Relaxed point defects in ScPt5 (Cmmm)

Each is one defect in a periodic cell, named by the atoms that it adds and removes. Nearby atoms may have rearranged, and its site needn't be the most stable one. Unless it was free, the lattice is the bulk crystal's, which may come from another functional.

One interstitial He atom (HePt40Sc8), relaxed in r2SCAN with the lattice free:
49
Lattice="-3.9611 0 7.9326 -5.9376 6.0438 -3.9643 -11.8752 0 -7.9286" pbc="T T T"
Pt -15.831 6.038 -9.929
Pt -13.88 1.937 -7.987
Sc -13.868 6.038 -7.954
Pt -15.834 4.104 -7.924
Sc -17.807 6.038 -7.922
Pt -11.907 1.983 -5.968
Pt -9.893 3.791 -6
Pt -17.803 3.983 -5.956
Pt -13.859 3.957 -5.955
Pt -19.777 6.038 -5.952
Pt -15.828 6.038 -5.962
Pt -12.066 6.038 -6.001
He -9.876 6.039 -5.571
Pt -9.896 1.929 -3.96
Pt -13.841 1.95 -3.96
Pt -15.821 4.096 -3.979
Pt -11.848 4.096 -4.004
Pt -7.942 4.096 -4.022
Sc -17.792 6.038 -3.987
Sc -13.858 6.038 -3.964
Sc -9.9 6.038 -3.764
Pt -11.866 2.05 -1.992
Pt -15.811 2.081 -1.999
Pt -7.922 2.076 -1.991
Pt -3.956 2.242 -2.036
Pt -13.841 4.02 -1.983
Pt -9.894 3.998 -1.981
Pt -5.969 4.049 -2.004
Pt -17.772 4.05 -1.99
Pt -15.818 6.038 -1.977
Pt -11.897 6.038 -1.97
Pt -7.888 6.038 -1.991
Pt -13.842 1.916 -0.04
Pt -9.883 1.936 -0.015
Pt -5.91 1.936 -0.04
Pt -15.818 4.084 0.013
Pt -11.878 4.084 0.009
Pt -7.903 4.082 0.004
Sc -13.853 6.038 -0.018
Sc -9.859 6.038 -0.033
Pt -11.66 6.038 1.921
Pt -11.834 1.982 1.974
Pt -7.903 2.013 1.982
Pt -3.956 2.034 1.983
Pt -9.873 3.951 1.965
Pt -7.904 4.117 3.924
Pt -9.881 1.949 3.977
Pt -5.94 1.949 3.973
Sc -9.887 6.038 3.952

One Sc vacancy (Pt45Sc8), relaxed in r2SCAN:
53
Lattice="5.9076 -6.0074 -3.9659 11.8153 0 -7.9319 11.8153 0 3.9659" pbc="T T T"
Pt 11.815 -4.068 -7.932
Pt 15.748 -4.066 -7.948
Pt 19.688 -4.073 -7.945
Pt 23.624 -4.06 -7.923
Pt 13.735 -1.896 -7.936
Pt 13.788 -3.979 -5.956
Pt 25.602 -3.975 -5.956
Pt 11.818 -2.014 -5.98
Pt 15.743 -2.026 -5.965
Pt 9.904 0 -5.998
Pt 13.723 0 -6.004
Pt 9.844 -3.975 -5.942
Pt 17.723 -3.977 -5.949
Pt 21.658 -3.979 -5.942
Pt 19.702 -2.026 -5.933
Pt 23.628 -2.014 -5.918
Pt 7.827 -4.111 -3.97
Pt 11.822 -4.06 -3.974
Pt 15.758 -4.073 -3.953
Pt 5.908 -1.939 -3.966
Pt 9.84 -1.941 -3.982
Pt 13.78 -1.935 -3.979
Pt 17.716 -1.947 -3.957
Pt 21.711 -1.896 -3.962
Sc 7.903 0 -4.004
Sc 11.809 0 -3.969
Sc 15.724 0 -4
Sc 19.692 0 -3.96
Pt 19.698 -4.066 -3.949
Pt 5.91 -3.994 -2.014
Pt 9.836 -3.981 -1.999
Pt 13.795 -3.981 -1.967
Pt 17.72 -3.994 -1.952
Pt 3.936 -2.032 -1.976
Pt 7.88 -2.028 -1.99
Pt 11.815 -2.031 -1.983
Pt 15.75 -2.028 -1.976
Pt 19.695 -2.032 -1.99
Pt 5.923 0 -1.984
Pt 9.848 0 -1.985
Pt 13.783 0 -1.981
Pt 17.707 0 -1.982
Pt 15.804 -4.111 0.004
Pt 5.914 -1.947 -0.009
Pt 9.85 -1.935 0.013
Pt 13.791 -1.941 0.016
Sc 3.939 0 -0.006
Sc 7.906 0 0.034
Sc 11.822 0 0.004
Sc 15.728 0 0.038
Pt 5.908 0 1.983
Pt 9.907 0 2.038
Pt 13.727 0 2.032
